Relaxed point defects in SrY2O4 (Pnma)

Each is one defect in a periodic cell, named by the atoms that it adds and removes. Nearby atoms may have rearranged, and its site needn't be the most stable one. Unless it was free, the lattice is the bulk crystal's, which may come from another functional.

Na in place of one Sr atom (NaO96Sr23Y48, charge -1), relaxed in r2SCAN:
168
Lattice="-10.0724 -10.2278 0 10.0724 -10.2278 0 -10.0724 0 11.9203" pbc="T T T"
O 1.244 -17.881 0.215
O 1.266 -14.494 0.232
O -8.83 -11.098 0.214
O 1.268 -11.083 0.232
O 1.268 -7.667 0.232
O 1.265 -4.256 0.232
O -5.79 -14.481 0.922
O 4.281 -14.497 0.922
O -5.778 -11.102 0.918
O 4.278 -11.082 0.919
O 4.278 -7.668 0.919
O -5.78 -7.649 0.919
Y -0.768 -17.906 1.323
Y -4.264 -16.191 1.335
Y -0.772 -14.494 1.317
Y -4.259 -12.78 1.332
Y 5.808 -12.787 1.335
Y -0.786 -11.078 1.312
Y 5.812 -9.375 1.338
Y -0.786 -7.672 1.312
Y -4.259 -5.97 1.333
Y -0.772 -4.256 1.316
Y -0.768 -0.844 1.322
Y -4.358 -9.375 1.371
Na -7.621 -9.368 1.592
Sr 2.488 -16.306 1.796
Sr 2.488 -12.818 1.785
Sr -7.584 -12.668 1.796
Sr 2.488 -9.374 1.783
Sr 2.488 -5.93 1.785
O -2.915 -17.889 2.073
O -2.903 -14.492 2.085
O -2.907 -11.079 2.073
O 7.157 -11.089 2.073
O -2.908 -7.671 2.072
O -2.904 -4.259 2.085
O -0.154 -16.196 2.581
O -0.151 -12.783 2.574
O -10.354 -9.376 2.631
O -0.148 -9.375 2.57
O -0.151 -5.967 2.574
O -0.155 -2.555 2.581
O -5.187 -16.19 3.385
O -5.171 -12.78 3.393
O 4.884 -9.375 3.381
O -5.171 -5.97 3.393
O -5.187 -2.56 3.385
O -5.058 -9.375 3.475
O -7.946 -14.498 3.89
O 2.126 -14.481 3.889
O -7.948 -11.121 3.942
O 2.128 -11.078 3.879
O 2.128 -7.672 3.879
O -7.948 -7.631 3.94
Sr -2.546 -16.194 4.173
Sr -2.552 -12.78 4.175
Sr -12.588 -9.375 4.167
Sr -2.556 -9.375 4.167
Sr -2.552 -5.97 4.175
Sr -2.546 -2.555 4.173
Y -5.813 -17.897 4.642
Y -5.816 -14.483 4.644
Y -9.306 -12.79 4.634
Y 0.768 -12.781 4.625
Y -5.814 -11.072 4.64
Y 4.26 -11.08 4.642
Y -9.262 -9.375 4.556
Y 0.767 -9.375 4.621
Y -5.814 -7.678 4.64
Y -9.305 -5.96 4.633
Y 0.768 -5.969 4.625
Y -5.816 -4.267 4.644
O -0.766 -14.476 5.044
O -10.835 -11.097 5.044
O -0.756 -11.079 5.04
O -10.835 -7.652 5.044
O -0.756 -7.671 5.041
O -0.766 -4.274 5.045
O -3.774 -17.898 5.724
O -3.771 -14.492 5.729
O -13.847 -11.079 5.724
O -3.761 -11.092 5.745
O -3.761 -7.658 5.745
O -3.771 -4.258 5.729
O -6.303 -16.196 6.198
O -6.294 -12.79 6.207
O -6.297 -9.374 6.205
O 3.769 -9.374 6.195
O -6.295 -5.959 6.206
O -6.303 -2.553 6.198
O -9.32 -16.196 6.884
O -9.318 -12.793 6.889
O 0.752 -12.782 6.884
O -9.316 -9.375 6.853
O 0.752 -9.375 6.875
O -9.318 -5.957 6.889
Y -4.261 -16.196 7.279
Y -10.85 -14.487 7.301
Y -0.778 -14.49 7.301
Y -4.26 -12.784 7.282
Y -10.841 -11.074 7.285
Y -0.778 -11.077 7.301
Y -14.332 -9.375 7.274
Y -4.258 -9.374 7.277
Y -10.841 -7.675 7.285
Y -0.778 -7.673 7.301
Y -4.26 -5.965 7.282
Y -4.261 -2.553 7.279
Sr -7.527 -14.491 7.744
Sr -7.529 -11.077 7.727
Sr -7.529 -7.672 7.727
Sr -7.527 -4.259 7.744
Sr -7.531 -17.902 7.751
Sr 2.542 -11.076 7.751
O -12.203 -12.779 8.045
O -12.201 -9.374 8.042
O -12.203 -5.969 8.045
O -2.129 -12.785 8.056
O -2.132 -9.374 8.051
O -2.129 -5.964 8.056
O -4.888 -17.901 8.54
O -4.888 -14.493 8.541
O -14.96 -11.076 8.54
O -4.887 -11.078 8.542
O -4.887 -7.67 8.541
O -4.889 -4.256 8.541
O -9.924 -17.907 9.342
O -9.929 -14.488 9.345
O -9.917 -11.078 9.337
O 0.148 -11.07 9.342
O -9.917 -7.67 9.337
O -9.929 -4.261 9.344
O -7.169 -16.195 9.828
O -7.168 -12.787 9.832
O -17.238 -9.374 9.82
O -7.162 -9.374 9.829
O -7.168 -5.962 9.832
O -7.169 -2.554 9.828
Sr -12.568 -14.488 10.14
Sr -12.57 -11.075 10.139
Sr -2.487 -11.078 10.145
Sr -12.57 -7.675 10.139
Sr -2.487 -7.672 10.145
Sr -12.568 -4.262 10.139
Y -9.276 -19.603 10.639
Y -9.3 -16.2 10.606
Y -5.817 -14.495 10.589
Y -9.297 -12.785 10.601
Y -15.889 -11.073 10.595
Y -5.814 -11.082 10.582
Y -9.292 -9.374 10.598
Y -15.889 -7.676 10.595
Y -5.814 -7.667 10.582
Y -9.297 -5.964 10.601
Y -5.817 -4.254 10.588
Y -9.3 -2.549 10.605
O -14.353 -12.786 10.992
O -4.288 -12.786 10.999
O -14.365 -9.374 11.006
O -4.285 -9.374 11.002
O -14.353 -5.963 10.993
O -4.288 -5.963 10.999
O -11.349 -16.188 11.684
O -11.34 -12.784 11.682
O -11.322 -9.375 11.669
O -1.269 -9.375 11.69
O -11.34 -5.966 11.682
O -11.35 -2.562 11.684

Na in place of one Sr atom (NaO96Sr23Y48, charge +1), relaxed in r2SCAN:
168
Lattice="-10.0724 -10.2278 0 10.0724 -10.2278 0 -10.0724 0 11.9203" pbc="T T T"
O 1.535 -17.875 0.225
O 1.288 -14.488 0.213
O -8.803 -11.111 0.193
O 1.254 -11.074 0.24
O 1.215 -7.668 0.249
O 1.253 -4.273 0.239
O -7.066 -7.851 0.54
O -5.795 -14.512 0.916
O 4.3 -14.465 0.936
O -5.747 -11.16 0.931
O 4.273 -11.065 0.917
O 4.269 -7.673 0.915
Y -4.28 -16.21 1.335
Y -0.763 -14.498 1.304
Y -4.26 -12.859 1.32
Y 5.804 -12.724 1.331
Y -0.773 -11.089 1.316
Y 5.797 -9.369 1.339
Y -0.823 -7.674 1.318
Y -0.756 -4.249 1.324
Y -0.749 -0.845 1.313
Y -0.81 -17.909 1.378
Y -4.254 -9.537 1.407
Y -4.155 -5.823 1.374
Sr 2.49 -12.761 1.789
Sr -7.574 -12.732 1.789
Na -7.705 -9.621 1.833
Sr 2.474 -9.357 1.779
Sr 2.474 -5.955 1.779
Sr 2.445 -16.122 1.917
O -3.004 -7.673 2.022
O -2.888 -17.898 2.084
O -2.89 -14.534 2.069
O -2.911 -11.116 2.082
O 7.173 -11.058 2.061
O -2.898 -4.222 2.11
O -0.111 -16.197 2.567
O -0.141 -12.798 2.565
O -10.282 -9.373 2.606
O -0.196 -9.371 2.584
O -0.197 -5.977 2.591
O -0.146 -2.547 2.575
O -5.286 -6.01 3.269
O -5.183 -16.197 3.381
O -5.162 -12.794 3.386
O -5.136 -9.355 3.393
O 4.885 -9.377 3.376
O -5.184 -2.559 3.38
O -7.95 -14.498 3.868
O 2.125 -14.476 3.914
O -7.946 -11.108 3.911
O 2.118 -11.079 3.868
O 2.119 -7.676 3.877
O -7.969 -7.621 3.996
Sr -2.557 -16.191 4.184
Sr -2.559 -12.791 4.183
Sr -12.598 -9.383 4.181
Sr -2.55 -9.37 4.214
Sr -2.521 -5.978 4.227
Sr -2.544 -2.55 4.183
Y -5.812 -17.902 4.631
Y -5.823 -14.489 4.637
Y -9.302 -12.782 4.626
Y 0.76 -12.787 4.627
Y -5.819 -11.082 4.63
Y 4.252 -11.081 4.635
Y -9.269 -9.368 4.591
Y 0.76 -9.38 4.618
Y -5.84 -7.681 4.648
Y 0.776 -5.964 4.623
Y -5.811 -4.266 4.643
Y -9.327 -5.965 4.674
O -0.779 -14.482 5.049
O -10.836 -11.09 5.043
O -0.768 -11.083 5.036
O -10.849 -7.657 5.048
O -0.765 -4.27 5.037
O -0.766 -7.668 5.055
O -3.775 -17.9 5.718
O -3.779 -14.492 5.732
O -13.851 -11.088 5.726
O -3.77 -11.083 5.732
O -3.776 -7.662 5.727
O -3.772 -4.277 5.714
O -6.309 -16.193 6.181
O -6.3 -12.786 6.195
O -6.302 -9.382 6.19
O 3.765 -9.385 6.179
O -6.292 -5.957 6.192
O -6.297 -2.568 6.187
O -9.329 -16.193 6.882
O -9.325 -12.786 6.883
O 0.742 -12.79 6.885
O -9.327 -9.371 6.875
O 0.74 -9.382 6.873
O -9.332 -5.964 6.913
Y -4.263 -16.188 7.259
Y -10.857 -14.482 7.283
Y -0.791 -14.492 7.307
Y -4.269 -12.788 7.287
Y -10.85 -11.075 7.288
Y -0.788 -11.086 7.289
Y -14.333 -9.39 7.253
Y -4.265 -9.379 7.281
Y -10.867 -7.678 7.306
Y -0.775 -7.674 7.313
Y -4.264 -5.972 7.284
Y -4.265 -2.556 7.287
Sr -7.556 -17.907 7.665
Sr -7.526 -14.486 7.725
Sr -7.537 -11.076 7.73
Sr 2.543 -11.089 7.728
Sr -7.543 -7.673 7.739
Sr -7.536 -4.265 7.74
O -12.209 -12.788 8.047
O -2.14 -12.782 8.061
O -12.219 -9.38 8.055
O -2.131 -9.375 8.052
O -12.224 -5.97 8.06
O -2.126 -5.966 8.056
O -4.902 -17.905 8.495
O -4.895 -11.079 8.539
O -4.898 -7.675 8.533
O -4.891 -4.265 8.537
O -4.862 -14.506 8.576
O -14.927 -11.072 8.575
O -9.934 -14.467 9.333
O -9.941 -11.074 9.347
O 0.137 -11.09 9.34
O -9.905 -17.91 9.373
O -9.962 -7.673 9.361
O -9.961 -4.273 9.357
O -17.256 -9.412 9.711
O -7.185 -16.174 9.753
O -7.169 -12.783 9.838
O -7.176 -9.371 9.845
O -7.181 -5.973 9.846
O -7.17 -2.567 9.832
Sr -12.572 -14.496 10.128
Sr -12.584 -11.091 10.118
Sr -2.49 -11.079 10.142
Sr -12.582 -4.253 10.124
Sr -12.601 -7.678 10.168
Sr -2.459 -7.679 10.156
Y -15.942 -7.688 10.436
Y -9.287 -16.136 10.53
Y -9.257 -19.669 10.573
Y -5.848 -14.491 10.604
Y -9.298 -12.764 10.6
Y -15.923 -11.087 10.612
Y -5.815 -11.074 10.573
Y -9.313 -9.369 10.602
Y -5.806 -7.672 10.572
Y -9.317 -5.975 10.604
Y -5.817 -4.27 10.576
Y -9.301 -2.578 10.602
O -14.359 -12.793 10.987
O -4.295 -12.793 11.002
O -4.263 -9.377 11.003
O -4.262 -5.972 10.999
O -14.486 -9.281 11.11
O -14.486 -6.072 11.109
O -11.25 -16.25 11.691
O -11.344 -12.796 11.681
O -11.378 -9.393 11.684
O -1.18 -9.326 11.699
O -11.402 -5.95 11.7
O -11.35 -2.558 11.686

C in place of one O atom (CO47Sr12Y24, charge +2, atomic moments summing to 1.3 μB), loosely relaxed in r2SCAN:
84
Lattice="10.0724 0 0 0 10.2278 0 0 0 11.9203" pbc="T T T"
O 1.248 2.58 0.209
O 1.282 5.99 0.239
O 1.338 9.409 0.239
O 4.41 2.533 0.865
O 4.3 6.004 0.942
Y 6.275 0.963 1.023
Y 9.327 2.614 1.331
Y 5.804 4.277 1.327
Y 9.304 5.977 1.314
Y 9.347 9.363 1.338
Y 5.875 7.652 1.431
O 4.441 9.775 1.599
Sr 2.376 0.997 1.72
Sr 2.505 4.311 1.774
Sr 2.46 7.675 1.866
O 7.211 2.612 2.129
O 7.169 5.99 2.1
O 7.237 9.387 2.065
O 9.949 0.869 2.568
O 9.954 4.29 2.578
O 9.968 7.664 2.572
C 4.689 0.215 2.739
O 4.851 4.219 3.352
O 4.871 7.629 3.407
O 2.132 2.541 3.839
O 2.125 5.955 3.865
O 2.091 9.314 3.941
Sr 7.597 0.808 4.167
Sr 7.53 4.24 4.185
Sr 7.521 7.647 4.23
Y 0.801 0.826 4.632
Y 4.223 2.558 4.633
Y 0.777 4.246 4.628
Y 4.247 5.911 4.633
Y 0.743 7.635 4.655
Y 4.166 9.233 4.788
O 9.326 2.538 5.03
O 9.298 9.365 5.042
O 9.3 5.942 5.053
O 6.261 2.493 5.648
O 6.274 5.943 5.735
O 6.263 9.351 5.716
O 3.756 0.835 6.1
O 3.764 4.167 6.127
O 3.732 7.583 6.216
O 0.75 0.834 6.89
O 0.754 4.248 6.892
O 0.725 7.665 6.906
Y 5.807 0.848 7.234
Y 9.306 2.542 7.274
Y 5.803 4.25 7.27
Y 9.283 5.948 7.306
Y 5.805 7.626 7.28
Y 9.26 9.366 7.293
Sr 2.538 2.535 7.732
Sr 2.455 9.347 7.728
Sr 2.521 5.937 7.758
O 7.917 0.847 8.017
O 7.922 4.238 8.023
O 7.911 7.665 8.058
O 5.146 2.547 8.496
O 5.066 9.362 8.464
O 5.19 5.954 8.564
O 0.092 2.556 9.363
O 0.118 5.978 9.357
O 0.092 9.392 9.377
O 2.853 0.887 9.813
O 2.899 4.294 9.844
O 2.892 7.692 9.804
Sr 7.589 2.601 10.046
Sr 7.609 9.355 10.13
Sr 7.578 5.971 10.153
Y 4.244 9.42 10.42
Y 0.763 0.869 10.584
Y 4.25 2.605 10.559
Y 0.763 4.278 10.596
Y 4.235 6.001 10.609
Y 0.779 7.673 10.609
O 5.766 0.822 10.849
O 5.788 4.295 10.987
O 5.673 7.83 11.121
O 8.799 4.281 11.687
O 8.807 7.684 11.689
O 8.603 0.886 11.788

C in place of one O atom (CO47Sr12Y24, charge +4), loosely relaxed in r2SCAN:
84
Lattice="10.0724 0 0 0 10.2278 0 0 0 11.9203" pbc="T T T"
O 1.258 2.542 0.269
O 1.254 5.979 0.259
O 1.265 9.381 0.279
O 4.417 6.042 0.91
Y 6.251 0.929 1.048
O 4.437 2.389 0.971
Y 6.19 7.537 1.074
O 4.46 9.36 1.244
Y 9.317 2.594 1.376
Y 5.808 4.239 1.361
Y 9.313 5.937 1.363
Y 9.328 9.378 1.388
Sr 2.411 7.585 1.741
Sr 2.42 0.907 1.76
Sr 2.5 4.259 1.799
O 7.155 9.375 2.101
O 7.174 2.553 2.204
O 7.178 5.932 2.177
C 4.681 9.338 2.546
O 9.942 0.866 2.613
O 9.967 4.27 2.618
O 9.936 7.668 2.608
O 4.793 8.108 3.039
O 4.8 4.293 3.347
O 2.171 2.554 3.826
O 2.164 6.009 3.825
O 2.145 9.405 3.885
Sr 7.643 0.877 4.239
Sr 7.56 4.286 4.215
Sr 7.61 7.708 4.218
Y 4.241 5.985 4.623
Y 0.814 0.884 4.659
Y 4.2 2.714 4.719
Y 0.792 4.289 4.653
Y 0.803 7.686 4.652
Y 4.1 9.418 4.941
O 9.351 2.577 5.062
O 9.348 5.985 5.058
O 9.333 9.395 5.053
O 6.237 2.554 5.667
O 6.246 6.035 5.662
O 6.221 9.425 5.664
O 3.716 0.953 6.128
O 3.753 4.338 6.085
O 3.72 7.657 6.126
O 0.756 0.861 6.921
O 0.777 4.28 6.919
O 0.756 7.698 6.917
Y 5.812 0.908 7.277
Y 9.318 2.576 7.308
Y 5.822 4.293 7.281
Y 9.315 5.99 7.304
Y 5.814 7.669 7.268
Y 9.277 9.394 7.292
Sr 2.514 2.581 7.809
Sr 2.527 5.989 7.768
Sr 2.407 9.392 7.831
O 7.913 0.869 8.013
O 7.92 4.281 8.015
O 7.911 7.694 8.016
O 5 9.395 8.411
O 5.115 2.597 8.506
O 5.13 5.977 8.504
O 0.094 2.552 9.4
O 0.082 5.981 9.398
O 0.085 9.389 9.408
O 2.851 0.851 9.868
O 2.888 4.254 9.882
O 2.851 7.676 9.864
Sr 7.597 2.599 10.088
Sr 7.595 5.934 10.097
Sr 7.635 9.374 10.091
Y 4.266 9.368 10.416
Y 0.758 0.868 10.638
Y 4.247 2.559 10.599
Y 0.752 4.269 10.632
Y 4.239 5.946 10.58
Y 0.743 7.666 10.628
O 5.773 0.784 10.868
O 5.774 7.735 10.883
O 5.768 4.24 11.02
O 8.79 4.259 11.732
O 8.555 0.88 11.844
O 8.613 7.654 11.812

C in place of one O atom (CO47Sr12Y24, charge +1, atomic moments summing to 0.6 μB), loosely relaxed in r2SCAN:
84
Lattice="10.0724 0 0 0 10.2278 0 0 0 11.9203" pbc="T T T"
O 1.264 2.584 0.197
O 1.281 5.986 0.224
O 1.368 9.385 0.228
O 4.364 2.596 0.858
O 4.284 6.024 0.94
Y 6.175 0.97 1.136
Y 9.335 2.6 1.31
Y 5.802 4.305 1.319
Y 9.3 5.972 1.296
Y 9.353 9.364 1.322
Y 5.852 7.695 1.451
Sr 2.407 0.968 1.764
Sr 2.504 4.296 1.765
O 4.459 9.867 1.833
Sr 2.446 7.665 1.868
O 7.236 2.668 2.085
O 7.167 6.021 2.077
O 7.263 9.372 2.071
O 9.942 0.862 2.564
O 9.953 4.285 2.561
O 9.977 7.654 2.552
C 4.73 0.543 2.942
O 4.863 4.219 3.349
O 4.9 7.59 3.433
O 2.112 2.553 3.859
O 2.117 5.947 3.869
O 2.06 9.286 3.944
Sr 7.57 0.79 4.149
Sr 7.524 4.222 4.175
Sr 7.51 7.63 4.228
Y 4.267 2.434 4.516
Y 0.785 0.819 4.626
Y 0.775 4.231 4.62
Y 4.232 5.871 4.655
Y 0.73 7.624 4.651
Y 4.169 9.246 4.702
O 9.316 2.534 5.028
O 9.285 5.931 5.045
O 9.291 9.35 5.042
O 6.27 2.487 5.658
O 6.277 5.929 5.739
O 6.268 9.336 5.716
O 3.757 0.811 6.13
O 3.765 4.18 6.154
O 3.725 7.593 6.222
O 0.739 0.826 6.879
O 0.74 4.243 6.885
O 0.715 7.651 6.9
Y 5.805 0.836 7.219
Y 9.299 2.532 7.277
Y 5.787 4.232 7.258
Y 9.27 5.938 7.297
Y 5.793 7.626 7.261
Y 9.254 9.354 7.295
Sr 2.565 2.523 7.677
Sr 2.521 5.926 7.749
Sr 2.468 9.339 7.693
O 7.916 0.836 8.026
O 7.921 4.23 8.03
O 7.907 7.657 8.057
O 5.163 2.531 8.506
O 5.095 9.357 8.475
O 5.208 5.955 8.57
O 0.123 5.973 9.34
O 0.087 2.552 9.359
O 0.106 9.385 9.362
O 2.86 0.89 9.793
O 2.905 4.303 9.834
O 2.896 7.688 9.781
Sr 7.578 2.585 10.067
Sr 7.575 5.97 10.135
Sr 7.598 9.367 10.146
Y 4.24 9.43 10.408
Y 0.764 0.866 10.585
Y 4.239 2.605 10.56
Y 0.768 4.272 10.58
Y 4.237 6.01 10.606
Y 0.786 7.668 10.593
O 5.736 0.815 10.902
O 5.789 4.307 10.98
O 5.658 7.846 11.138
O 8.7 0.866 11.736
O 8.808 4.281 11.666
O 8.816 7.685 11.667

C in place of one O atom (CO47Sr12Y24, charge +3, atomic moments summing to 0.6 μB), loosely relaxed in r2SCAN:
84
Lattice="10.0724 0 0 0 10.2278 0 0 0 11.9203" pbc="T T T"
O 1.259 5.968 0.091
O 1.296 2.61 0.159
O 1.296 9.322 0.158
O 4.255 5.966 0.94
O 4.281 2.554 0.953
O 4.281 9.378 0.953
Y 5.837 0.852 1.337
Y 9.289 2.58 1.287
Y 5.795 4.264 1.339
Y 9.288 5.966 1.303
Y 5.795 7.669 1.34
Y 9.288 9.353 1.286
Sr 2.611 0.851 1.816
Sr 2.502 4.264 1.8
Sr 2.501 7.668 1.798
O 7.192 2.558 2.06
O 7.187 5.966 2.05
O 7.192 9.374 2.06
O 0.001 0.852 2.459
O 9.96 4.27 2.54
O 9.962 7.663 2.539
O 4.932 0.852 3.423
O 4.935 4.257 3.417
O 4.936 7.675 3.418
O 2.165 2.563 3.862
O 2.134 5.965 3.895
O 2.164 9.368 3.862
Sr 7.508 4.28 4.141
Sr 7.508 7.651 4.141
Sr 7.472 0.852 4.157
Y 0.78 0.852 4.431
Y 0.784 4.269 4.62
Y 0.783 7.662 4.619
Y 4.274 2.565 4.659
Y 4.27 5.966 4.653
Y 4.273 9.366 4.658
O 9.358 2.465 4.992
O 9.324 5.965 5.03
O 9.357 9.466 4.99
O 6.411 2.568 5.794
O 6.317 5.965 5.75
O 6.413 9.364 5.795
O 3.698 0.851 6.207
O 3.765 4.259 6.201
O 3.765 7.672 6.201
O 0.641 4.19 6.876
O 0.64 7.741 6.875
Y 8.989 2.619 7.13
Y 8.987 9.312 7.128
Y 5.741 0.852 7.308
Y 5.787 4.28 7.298
Y 9.286 5.966 7.286
Y 5.787 7.651 7.298
Sr 2.606 2.616 7.743
Sr 2.527 5.965 7.735
Sr 2.606 9.312 7.743
C 0.506 0.848 8.141
O 7.842 0.852 8.053
O 7.927 4.267 8.123
O 7.927 7.664 8.124
O 5.157 2.568 8.557
O 5.159 5.965 8.555
O 5.157 9.363 8.557
O 0.301 2.016 8.909
O 0.299 9.911 8.912
O 0.208 5.966 9.291
O 2.88 4.253 9.801
O 2.88 7.679 9.801
O 2.942 0.853 9.925
Sr 7.491 2.536 10.153
Sr 7.555 5.966 10.154
Sr 7.492 9.398 10.152
Y 4.241 2.565 10.616
Y 0.803 4.309 10.589
Y 4.251 5.966 10.592
Y 0.801 7.627 10.586
Y 4.24 9.367 10.616
Y 0.916 0.853 10.828
O 5.794 0.852 11.017
O 5.778 4.266 11.014
O 5.778 7.666 11.013
O 8.87 0.853 11.643
O 8.859 4.227 11.613
O 8.859 7.705 11.613

C in place of one O atom (CO95Sr24Y48, charge -2), relaxed in r2SCAN:
168
Lattice="-10.0724 -10.2278 0 10.0724 -10.2278 0 -10.0724 0 11.9203" pbc="T T T"
O 1.269 -17.903 0.234
O -8.803 -11.076 0.234
O 1.26 -11.082 0.22
O 1.26 -7.669 0.22
O 1.267 -14.505 0.251
O 1.267 -4.246 0.251
O -5.787 -14.489 0.919
O 4.285 -14.49 0.919
O -5.784 -11.083 0.918
O 4.28 -11.083 0.914
O -5.784 -7.668 0.918
O 4.28 -7.668 0.914
Y -0.778 -17.899 1.325
Y -4.26 -16.194 1.332
Y -0.775 -14.493 1.325
Y -4.25 -12.785 1.325
Y 5.813 -12.786 1.332
Y -0.773 -11.076 1.284
Y -4.256 -9.376 1.319
Y 5.811 -9.376 1.34
Y -0.773 -7.675 1.284
Y -4.25 -5.967 1.325
Y -0.775 -4.259 1.324
Y -0.777 -0.853 1.325
Sr 2.462 -9.375 1.717
Sr 2.492 -16.199 1.796
Sr -7.58 -12.78 1.796
Sr 2.488 -12.783 1.781
Sr -7.596 -9.375 1.816
Sr 2.488 -5.967 1.781
O -2.913 -17.896 2.075
O -2.906 -14.496 2.086
O -2.902 -11.08 2.075
O 7.159 -11.084 2.075
O -2.902 -7.672 2.075
O -2.906 -4.256 2.086
O -10.248 -9.376 2.549
O -0.125 -16.191 2.564
O -0.146 -12.778 2.571
O -0.151 -9.376 2.564
O -0.146 -5.975 2.571
O -0.126 -2.561 2.564
O -5.195 -16.198 3.37
O -5.159 -12.79 3.374
O -5.158 -9.376 3.369
O 4.886 -9.376 3.376
O -5.159 -5.961 3.374
O -5.195 -2.554 3.37
O -7.907 -11.099 3.83
O -7.907 -7.653 3.831
O -7.937 -14.489 3.867
O 2.136 -14.491 3.867
O 2.127 -11.085 3.858
O 2.126 -7.667 3.858
Sr -2.544 -16.192 4.181
Sr -2.536 -12.785 4.168
Sr -12.586 -9.376 4.186
Sr -2.527 -9.375 4.154
Sr -2.536 -5.966 4.168
Sr -2.544 -2.559 4.18
Y -5.817 -17.901 4.633
Y -5.809 -14.488 4.634
Y -9.294 -12.75 4.639
Y 0.777 -12.8 4.621
Y -5.797 -11.077 4.632
Y 4.255 -11.078 4.634
Y 0.785 -9.376 4.608
Y -5.797 -7.675 4.632
Y -9.294 -6.001 4.639
Y 0.777 -5.951 4.621
Y -5.809 -4.264 4.634
Y -9.29 -9.376 4.671
O -0.759 -14.48 5.028
O -10.874 -11.151 4.973
O -0.743 -11.078 5.03
O -0.743 -7.673 5.03
O -10.875 -7.6 4.973
O -0.759 -4.271 5.028
O -3.793 -17.9 5.721
O -3.77 -14.488 5.719
O -13.865 -11.08 5.721
O -3.731 -11.093 5.717
O -3.731 -7.659 5.717
O -3.77 -4.263 5.719
O -6.317 -16.19 6.177
O -6.276 -12.789 6.17
O -6.175 -9.375 6.161
O 3.744 -9.375 6.176
O -6.276 -5.961 6.17
O -6.317 -2.561 6.177
O -9.313 -16.204 6.877
O -9.296 -12.862 6.891
O 0.759 -12.775 6.877
C -9.278 -9.375 6.937
O 0.761 -9.376 6.87
O -9.296 -5.889 6.891
Y -4.263 -16.189 7.274
Y -10.853 -14.467 7.297
Y -0.78 -14.512 7.297
Y -4.247 -12.784 7.269
Y -0.766 -11.087 7.287
Y -10.796 -11.035 7.278
Y -14.337 -9.375 7.275
Y -4.221 -9.375 7.269
Y -10.796 -7.716 7.278
Y -0.766 -7.664 7.287
Y -4.247 -5.966 7.269
Y -4.263 -2.561 7.274
Sr -7.526 -17.897 7.738
Sr -7.532 -14.489 7.738
Sr -7.487 -11.091 7.714
Sr 2.546 -11.082 7.738
Sr -7.488 -7.66 7.714
Sr -7.532 -4.262 7.738
O -2.127 -12.77 8.047
O -2.097 -9.375 8.049
O -2.127 -5.98 8.048
O -12.257 -12.859 8.074
O -12.268 -9.375 8.088
O -12.257 -5.891 8.075
O -4.928 -17.892 8.52
O -4.915 -14.478 8.526
O -15 -11.087 8.52
O -4.841 -11.076 8.548
O -4.841 -7.675 8.548
O -4.915 -4.273 8.526
O -9.917 -17.9 9.341
O 0.156 -11.078 9.341
O -9.934 -14.509 9.354
O -10.081 -11.173 9.441
O -10.081 -7.577 9.441
O -9.935 -4.242 9.354
O -7.172 -16.194 9.839
O -17.244 -9.375 9.833
O -7.172 -2.556 9.838
O -7.17 -12.791 9.855
O -7.154 -9.375 9.877
O -7.17 -5.959 9.855
Sr -12.56 -14.489 10.131
Sr -12.562 -11.091 10.094
Sr -2.494 -11.081 10.133
Sr -12.562 -7.66 10.094
Sr -2.494 -7.67 10.133
Sr -12.56 -4.263 10.131
Y -9.341 -9.375 10.452
Y -9.297 -19.603 10.608
Y -9.298 -16.198 10.61
Y -5.816 -14.488 10.581
Y -9.302 -12.801 10.62
Y -15.886 -11.08 10.582
Y -5.816 -11.08 10.579
Y -15.886 -7.67 10.582
Y -5.815 -7.67 10.579
Y -9.302 -5.949 10.62
Y -5.816 -4.262 10.581
Y -9.298 -2.553 10.61
O -14.364 -12.789 10.99
O -4.282 -12.79 10.999
O -14.373 -9.375 10.987
O -4.28 -9.375 11.007
O -14.364 -5.962 10.99
O -4.282 -5.961 10.999
O -11.342 -16.198 11.683
O -11.359 -12.814 11.713
O -11.349 -9.376 11.674
O -1.267 -9.376 11.672
O -11.359 -5.937 11.713
O -11.342 -2.553 11.683
